Relaxed surfaces of Hf2Si3Al (Amm2)

Miller indices refer to the conventional cell with roughly a = 3.7 Å, b = 3.7 Å, c = 14.7 Å. A slab's termination, or an adsorbate's site, needn't be the most stable one. Unless it was free, the lattice is the bulk crystal's, which may come from another functional.

A (001) slab (2 Al, 4 Hf and 6 Si atoms), relaxed in r2SCAN with the first 6 atoms held:
12
Lattice="3.6826 0 0 0 3.7338 0 0 0 27.7588" pbc="T T F"
Si 1.841 0 6.537
Hf 0 1.867 6.852
Al 0 0 9.029
Si 1.841 1.867 9.031
Hf 1.841 0 11.206
Si 0 1.867 11.811
Si 1.841 1.867 13.439
Hf 0 0 14.06
Si 1.841 0 16.234
Al 0 1.867 16.227
Hf 1.841 1.867 18.414
Si 0 0 18.73

A (001) slab with H added as an adsorbate (8 Al, 1 H, 16 Hf and 24 Si atoms), relaxed in r2SCAN with the first 24 atoms held:
49
Lattice="0 7.4676 0 -7.3653 -3.7338 0 0 0 27.7588" pbc="T T F"
Si -5.524 0 6.537
Si -1.841 0 6.537
Si -5.524 3.734 6.537
Si -1.841 3.734 6.537
Hf -3.683 -1.867 6.852
Hf -3.683 1.867 6.852
Hf 0 1.867 6.852
Hf 0 5.601 6.852
Si -5.524 -1.867 9.031
Al -3.683 0 9.029
Al 0 0 9.029
Si -5.524 1.867 9.031
Si -1.841 1.867 9.031
Al -3.683 3.734 9.029
Al 0 3.734 9.029
Si -1.841 5.601 9.031
Hf -5.524 0 11.206
Hf -1.841 0 11.206
Hf -5.524 3.734 11.206
Hf -1.841 3.734 11.206
Si -3.683 -1.867 11.811
Si -3.683 1.867 11.811
Si 0 1.867 11.811
Si 0 5.601 11.811
Si -5.521 -1.86 13.44
Si -5.521 1.862 13.44
Si -1.844 1.873 13.44
Si -1.844 5.595 13.44
Hf 0 0.001 14.046
Hf -3.667 0.001 14.059
Hf -3.698 3.734 14.059
Hf 0 3.734 14.05
Al -3.683 -1.867 16.238
Si -5.518 0 16.229
Al -3.683 1.867 16.238
Al 0 1.865 16.215
Si -1.847 3.734 16.229
Al 0 5.603 16.215
Si -1.833 0 16.263
Si -5.532 3.734 16.263
Hf -5.539 -1.911 18.416
Hf -1.826 1.823 18.416
Hf -5.539 1.911 18.416
Si 0 3.734 18.421
Hf -1.826 5.645 18.416
Si -3.723 0 18.717
Si -3.643 3.734 18.717
Si 0 0 19.493
H 0 0.002 21.009

A (001) slab with H added as an adsorbate (8 Al, 1 H, 16 Hf and 24 Si atoms), relaxed in r2SCAN with the first 24 atoms held:
49
Lattice="0 7.4676 0 -7.3653 -3.7338 0 0 0 27.7588" pbc="T T F"
Si -3.683 0 6.538
Si 0 0 6.538
Si -3.683 3.734 6.538
Si 0 3.734 6.538
Hf -5.524 -1.867 6.849
Hf -5.524 1.867 6.849
Hf -1.841 1.867 6.849
Hf -1.841 5.601 6.849
Al -3.683 -1.867 9.034
Si -5.524 0 9.027
Si -1.841 0 9.027
Al -3.683 1.867 9.034
Al 0 1.867 9.034
Si -5.524 3.734 9.027
Si -1.841 3.734 9.027
Al 0 5.601 9.034
Hf -3.683 0 11.197
Hf 0 0 11.197
Hf -3.683 3.734 11.197
Hf 0 3.734 11.197
Si -5.524 -1.867 11.811
Si -5.524 1.867 11.811
Si -1.841 1.867 11.811
Si -1.841 5.601 11.811
Si -3.682 -1.863 13.436
Si -3.682 1.863 13.436
Si 0 1.871 13.436
Si 0 5.596 13.436
Hf -1.836 0 14.043
Hf -5.524 3.734 14.039
Hf -1.847 3.734 14.043
Hf -5.524 0 14.065
Si -5.524 -1.879 16.248
Al -3.672 -0.001 16.238
Al -0.003 -0.001 16.232
Si -5.524 1.877 16.249
Si -1.842 1.866 16.228
Al -3.681 3.733 16.232
Al -0.012 3.733 16.238
Si -1.842 5.6 16.228
Hf -7.345 -1.906 18.418
Hf -7.346 1.904 18.418
Hf -3.704 1.905 18.418
Hf -3.704 5.562 18.418
Si -5.524 -0.001 18.585
Si -1.872 -0.001 18.668
Si -1.811 3.733 18.669
Si -5.525 3.733 19.474
H -5.526 3.731 20.991

A (001) slab with H added as an adsorbate (8 Al, 1 H, 16 Hf and 24 Si atoms), relaxed in r2SCAN with the first 24 atoms held:
49
Lattice="0 7.4676 0 -7.3653 -3.7338 0 0 0 27.7588" pbc="T T F"
Si -5.524 0 6.537
Si -1.841 0 6.537
Si -5.524 3.734 6.537
Si -1.841 3.734 6.537
Hf -3.683 -1.867 6.852
Hf -3.683 1.867 6.852
Hf 0 1.867 6.852
Hf 0 5.601 6.852
Si -5.524 -1.867 9.031
Al -3.683 0 9.029
Al 0 0 9.029
Si -5.524 1.867 9.031
Si -1.841 1.867 9.031
Al -3.683 3.734 9.029
Al 0 3.734 9.029
Si -1.841 5.601 9.031
Hf -5.524 0 11.206
Hf -1.841 0 11.206
Hf -5.524 3.734 11.206
Hf -1.841 3.734 11.206
Si -3.683 -1.867 11.811
Si -3.683 1.867 11.811
Si 0 1.867 11.811
Si 0 5.601 11.811
Si -5.523 -1.864 13.438
Si -5.521 1.865 13.439
Si -1.842 1.871 13.443
Si -1.839 5.599 13.439
Hf -7.363 -3.731 14.055
Hf -7.362 0.004 14.058
Hf -3.674 -0.004 14.061
Hf -3.688 3.74 14.054
Al -7.35 -1.872 16.229
Si -5.523 0.015 16.225
Al -3.686 1.88 16.214
Si -5.511 3.73 16.235
Si -1.833 3.734 16.224
Al -3.67 5.597 16.233
Al -0.005 5.612 16.226
Si -1.84 0.003 16.256
Hf -1.866 1.844 18.38
Hf -5.512 1.855 18.382
Hf -1.849 5.623 18.428
Hf -5.53 -1.906 18.464
Si -0.016 3.744 18.52
Si -3.664 3.72 18.718
Si -3.713 -0.028 18.777
Si -7.318 3.756 18.997
H -6.545 -2.717 20.075

A (001) slab (8 Al, 16 Hf and 24 Si atoms), relaxed in r2SCAN with the first 24 atoms held:
48
Lattice="0 7.4676 0 -7.3653 -3.7338 0 0 0 27.7588" pbc="T T F"
Si -5.524 0 6.537
Si -1.841 0 6.537
Si -5.524 3.734 6.537
Si -1.841 3.734 6.537
Hf -3.683 -1.867 6.852
Hf -3.683 1.867 6.852
Hf 0 1.867 6.852
Hf 0 5.601 6.852
Si -5.524 -1.867 9.031
Al -3.683 0 9.029
Al 0 0 9.029
Si -5.524 1.867 9.031
Si -1.841 1.867 9.031
Al -3.683 3.734 9.029
Al 0 3.734 9.029
Si -1.841 5.601 9.031
Hf -5.524 0 11.206
Hf -1.841 0 11.206
Hf -5.524 3.734 11.206
Hf -1.841 3.734 11.206
Si -3.683 -1.867 11.811
Si -3.683 1.867 11.811
Si 0 1.867 11.811
Si 0 5.601 11.811
Si -5.524 -1.866 13.441
Si -5.524 1.867 13.441
Si -1.841 1.868 13.441
Si -1.841 5.601 13.441
Hf -3.682 0.001 14.053
Hf 0 0.001 14.052
Hf -3.683 3.734 14.053
Hf 0 3.734 14.052
Al -3.683 -1.867 16.219
Si -5.523 0 16.222
Si -1.841 0 16.225
Al -3.683 1.867 16.219
Al 0 1.868 16.218
Si -5.525 3.734 16.225
Si -1.842 3.734 16.222
Al 0 5.6 16.218
Hf -5.524 -1.867 18.402
Hf -5.524 1.867 18.402
Hf -1.841 1.867 18.402
Hf -1.841 5.601 18.402
Si -3.683 0 18.709
Si 0 0 18.715
Si -3.682 3.734 18.709
Si 0 3.734 18.703

A (001) slab with N added as an adsorbate (8 Al, 16 Hf, 1 N and 24 Si atoms), relaxed in r2SCAN with the first 24 atoms held:
49
Lattice="0 7.4676 0 -7.3653 -3.7338 0 0 0 27.7588" pbc="T T F"
Si -5.524 0 6.537
Si -1.841 0 6.537
Si -5.524 3.734 6.537
Si -1.841 3.734 6.537
Hf -3.683 -1.867 6.852
Hf -3.683 1.867 6.852
Hf 0 1.867 6.852
Hf 0 5.601 6.852
Si -5.524 -1.867 9.031
Al -3.683 0 9.029
Al 0 0 9.029
Si -5.524 1.867 9.031
Si -1.841 1.867 9.031
Al -3.683 3.734 9.029
Al 0 3.734 9.029
Si -1.841 5.601 9.031
Hf -5.524 0 11.206
Hf -1.841 0 11.206
Hf -5.524 3.734 11.206
Hf -1.841 3.734 11.206
Si -3.683 -1.867 11.811
Si -3.683 1.867 11.811
Si 0 1.867 11.811
Si 0 5.601 11.811
Si -5.524 -1.863 13.431
Si -5.524 1.863 13.431
Si -1.841 1.867 13.444
Si -1.841 5.601 13.444
Hf -3.68 0 14.068
Hf -7.363 3.734 14.059
Hf -3.685 3.734 14.059
Hf -0.003 3.734 14.068
Si -5.524 0 16.191
Al -3.681 1.876 16.245
Al -0.001 1.858 16.245
Si -5.524 3.734 16.168
Al -3.681 5.592 16.245
Al -0.001 5.609 16.245
Si -1.836 0 16.252
Si -1.847 3.734 16.252
Hf -5.524 -1.722 18.447
Hf -5.524 1.722 18.447
Hf -1.841 1.867 18.418
Hf -1.841 5.601 18.418
Si -7.238 3.734 18.756
Si -3.81 3.734 18.756
Si -3.602 0 18.965
Si -0.081 3.734 18.965
N -5.524 3.734 19.37

A (001) slab with N added as an adsorbate (8 Al, 16 Hf, 1 N and 24 Si atoms), relaxed in r2SCAN with the first 24 atoms held:
49
Lattice="0 7.4676 0 -7.3653 -3.7338 0 0 0 27.7588" pbc="T T F"
Si -3.683 0 6.538
Si 0 0 6.538
Si -3.683 3.734 6.538
Si 0 3.734 6.538
Hf -5.524 -1.867 6.849
Hf -5.524 1.867 6.849
Hf -1.841 1.867 6.849
Hf -1.841 5.601 6.849
Al -3.683 -1.867 9.034
Si -5.524 0 9.027
Si -1.841 0 9.027
Al -3.683 1.867 9.034
Al 0 1.867 9.034
Si -5.524 3.734 9.027
Si -1.841 3.734 9.027
Al 0 5.601 9.034
Hf -3.683 0 11.197
Hf 0 0 11.197
Hf -3.683 3.734 11.197
Hf 0 3.734 11.197
Si -5.524 -1.867 11.811
Si -5.524 1.867 11.811
Si -1.841 1.867 11.811
Si -1.841 5.601 11.811
Si -3.682 -1.867 13.434
Si -3.683 1.867 13.433
Si 0 1.867 13.434
Si 0 5.601 13.433
Hf -1.841 0 14.04
Hf -1.841 3.734 14.04
Hf -5.524 0 14.064
Hf -5.524 3.734 14.064
Al -3.68 -0.002 16.235
Al -0.002 0.002 16.235
Si -5.524 1.867 16.207
Si -1.819 1.867 16.196
Al -3.68 3.736 16.235
Al -0.002 3.732 16.235
Si -1.864 5.601 16.196
Si -5.524 -1.867 16.291
Hf -7.354 -1.867 18.426
Hf -3.694 -1.867 18.426
Hf -3.608 1.867 18.396
Hf -0.075 5.601 18.396
Si -1.841 0 18.71
Si -1.841 3.734 18.71
Si -5.524 0.135 18.986
Si -5.524 3.599 18.986
N -5.524 1.867 19.55
